Relaxed surfaces of CV2Mg2 (P-3m1)

Miller indices refer to the conventional cell with roughly a = 2.9 Å, c = 9.4 Å. A slab's termination, or an adsorbate's site, needn't be the most stable one. Unless it was free, the lattice is the bulk crystal's, which may come from another functional.

A (0001) slab (2 C, 4 Mg and 4 V atoms), relaxed in LDA:
10
Lattice="2.973 0 0 -1.4865 2.5747 0 0 0 30.5556" pbc="T T F"
Mg 0 1.716 7.282
V 1.487 0.858 9.596
C 0 0 10.61
V 0 1.716 11.624
Mg 1.487 0.858 13.955
Mg 0 1.716 16.601
V 1.487 0.858 18.932
C 0 0 19.946
V 0 1.716 20.959
Mg 1.487 0.858 23.274
